Relaxed structures from a DFT study of interstitial H in GaP (F-43m)

They can include metastable forms, forms that only their symmetry keeps from distorting, and reference structures, such as a clean host or a free molecule. Many lattices were held, and may come from another functional. Learned potentials proposed many of the starting structures, and made any amorphous part.

A supercell with the defect (108 Ga, 1 H and 108 P atoms, charge -1), relaxed in r2SCAN:
217
Lattice="0 0 16.3558 0 16.3559 0 -16.3559 0 0" pbc="T T T"
Ga -13.631 2.726 -0.001
Ga -2.761 2.761 0.011
Ga -10.9 5.451 0.001
Ga -13.628 8.179 -0.001
Ga -16.348 10.911 0.001
Ga -5.451 10.9 0.001
Ga -8.179 13.628 -0.001
Ga -2.726 13.631 -0.001
Ga -10.911 16.348 0.001
Ga -5.16 5.16 0.292
H -4.159 4.159 1.292
P -9.555 1.347 1.365
P -4.096 1.347 1.356
P -14.993 1.36 1.361
P -12.268 4.089 1.363
P -6.917 4.055 1.397
P -1.347 4.096 1.356
P -14.992 6.821 1.363
P -9.545 6.829 1.355
P -4.055 6.917 1.397
P -12.269 9.545 1.362
P -6.829 9.545 1.355
P -1.347 9.555 1.365
P -14.988 12.272 1.364
P -9.545 12.269 1.362
P -4.089 12.268 1.363
P -12.272 14.988 1.364
P -6.821 14.992 1.363
P -1.36 14.993 1.361
Ga -13.632 0 2.724
Ga -8.173 0.006 2.735
Ga -2.734 -0.001 2.718
Ga -10.905 2.726 2.726
Ga 0.001 2.734 2.718
Ga -5.441 2.761 2.691
Ga -2.761 5.441 2.691
Ga -13.631 5.453 2.726
Ga -8.214 5.461 2.735
Ga -10.904 8.18 2.721
Ga -5.461 8.214 2.735
Ga -0.006 8.173 2.735
Ga -13.63 10.905 2.726
Ga -8.18 10.904 2.721
Ga -2.726 10.905 2.726
Ga -10.905 13.63 2.726
Ga -5.453 13.631 2.726
Ga 0 13.632 2.725
P -12.269 1.362 4.09
P -6.803 1.365 4.087
P -1.37 1.37 4.082
P -14.993 4.091 4.091
P -9.555 4.087 4.105
P -4.096 4.096 4.105
P -12.267 6.817 4.089
P -6.816 6.816 4.084
P -1.365 6.803 4.087
P -14.992 9.542 4.089
P -9.542 9.542 4.088
P -4.087 9.555 4.105
P -12.267 12.267 4.091
P -6.817 12.267 4.089
P -1.362 12.269 4.09
P -14.995 14.995 4.089
P -9.542 14.992 4.089
P -4.091 14.993 4.092
Ga -0.007 0.007 5.445
Ga -8.173 2.717 5.446
Ga -8.176 8.176 5.448
Ga -2.717 8.173 5.446
Ga -10.903 0 5.452
Ga -5.461 0 5.452
Ga -13.632 2.727 5.451
Ga -2.734 2.734 5.452
Ga -10.911 5.451 5.459
Ga -5.454 5.454 5.456
Ga 0 5.461 5.452
Ga -13.629 8.178 5.452
Ga -10.903 10.903 5.453
Ga -5.451 10.911 5.459
Ga 0 10.903 5.452
Ga -13.631 13.631 5.452
Ga -8.178 13.629 5.452
Ga -2.727 13.632 5.451
P -14.995 1.362 6.812
P -9.542 1.362 6.816
P -4.091 1.36 6.814
P -12.272 4.088 6.819
P -6.821 4.089 6.816
P -1.36 4.091 6.814
P -14.987 6.815 6.82
P -9.542 6.817 6.815
P -4.089 6.821 6.816
P -12.265 9.541 6.817
P -6.817 9.542 6.815
P -1.362 9.542 6.816
P -14.992 12.267 6.815
P -9.541 12.265 6.817
P -4.088 12.272 6.82
P -12.267 14.992 6.815
P -6.815 14.987 6.82
P -1.362 14.995 6.812
Ga -13.631 0 8.176
Ga -8.178 -0.001 8.178
Ga -2.727 0 8.176
Ga -10.905 2.725 8.177
Ga -5.453 2.726 8.176
Ga 0 2.727 8.176
Ga -13.625 5.454 8.182
Ga -8.179 5.453 8.179
Ga -2.726 5.453 8.176
Ga -10.902 8.178 8.181
Ga -5.453 8.179 8.179
Ga 0.001 8.178 8.178
Ga -13.629 10.904 8.178
Ga -8.178 10.902 8.181
Ga -2.725 10.905 8.177
Ga -10.904 13.629 8.178
Ga -5.454 13.625 8.183
Ga 0 13.631 8.176
P -12.267 1.361 9.54
P -6.817 1.363 9.541
P -1.362 1.362 9.538
P -14.988 4.088 9.536
P -9.545 4.09 9.539
P -4.089 4.089 9.539
P -12.26 6.814 9.548
P -6.816 6.815 9.542
P -1.363 6.817 9.541
P -14.99 9.541 9.542
P -9.538 9.538 9.546
P -4.09 9.545 9.539
P -12.266 12.266 9.542
P -6.814 12.26 9.548
P -1.361 12.267 9.54
P -14.992 14.992 9.54
P -9.541 14.991 9.542
P -4.088 14.988 9.536
Ga -10.903 -0.001 10.905
Ga 0 0 10.904
Ga -13.63 2.725 10.903
Ga -8.18 2.731 10.903
Ga -2.726 2.726 10.902
Ga -16.348 5.451 10.896
Ga -10.893 5.455 10.915
Ga -5.451 5.451 10.907
Ga -13.627 8.178 10.906
Ga -8.175 8.175 10.916
Ga -2.731 8.18 10.903
Ga -10.902 10.902 10.906
Ga -5.455 10.893 10.915
Ga 0.001 10.903 10.905
Ga -13.629 13.629 10.904
Ga -8.178 13.627 10.906
Ga -2.725 13.63 10.903
Ga -5.451 16.348 10.896
P -4.087 1.347 12.252
P -14.992 1.362 12.266
P -9.542 1.363 12.265
P -12.269 4.09 12.262
P -6.829 4.097 12.262
P -1.347 4.087 12.252
P -14.992 6.817 12.266
P -9.524 6.806 12.284
P -4.097 6.829 12.262
P -12.262 9.538 12.27
P -6.806 9.524 12.284
P -1.363 9.542 12.265
P -14.99 12.265 12.267
P -9.538 12.262 12.27
P -4.09 12.269 12.262
P -12.265 14.99 12.267
P -6.817 14.992 12.266
P -1.362 14.992 12.266
Ga -13.629 -0.001 13.629
Ga -8.176 0.004 13.632
Ga -2.717 0.006 13.635
Ga -10.904 2.731 13.627
Ga -5.461 2.717 13.594
Ga -0.006 2.717 13.635
Ga -13.629 5.453 13.629
Ga -2.717 5.461 13.594
Ga -10.892 8.175 13.632
Ga -0.004 8.176 13.632
Ga -13.627 10.902 13.63
Ga -8.175 10.892 13.632
Ga -2.731 10.904 13.627
Ga -10.902 13.627 13.63
Ga -5.453 13.628 13.629
Ga 0.001 13.629 13.629
Ga -8.126 5.489 13.681
Ga -5.489 8.126 13.681
P -4.055 4.055 14.891
P -12.267 1.363 14.991
P -6.816 1.368 14.991
P -1.365 1.365 15.004
P -14.992 4.089 14.987
P -9.545 4.097 14.978
P -12.265 6.815 14.992
P -1.368 6.816 14.991
P -14.992 9.542 14.991
P -9.524 9.524 15.002
P -4.097 9.545 14.978
P -12.26 12.26 14.993
P -6.816 12.265 14.992
P -1.363 12.267 14.991
P -14.987 14.987 14.992
P -9.542 14.992 14.991
P -4.089 14.992 14.987
P -6.71 6.71 15.098
Ga 0 0 16.346
Ga -8.214 2.717 16.347
Ga -8.126 8.126 16.318
Ga -2.717 8.214 16.347
Ga -16.351 5.454 16.354
Ga -10.893 10.893 16.353
Ga -13.625 13.625 16.354
Ga -5.454 16.351 16.354
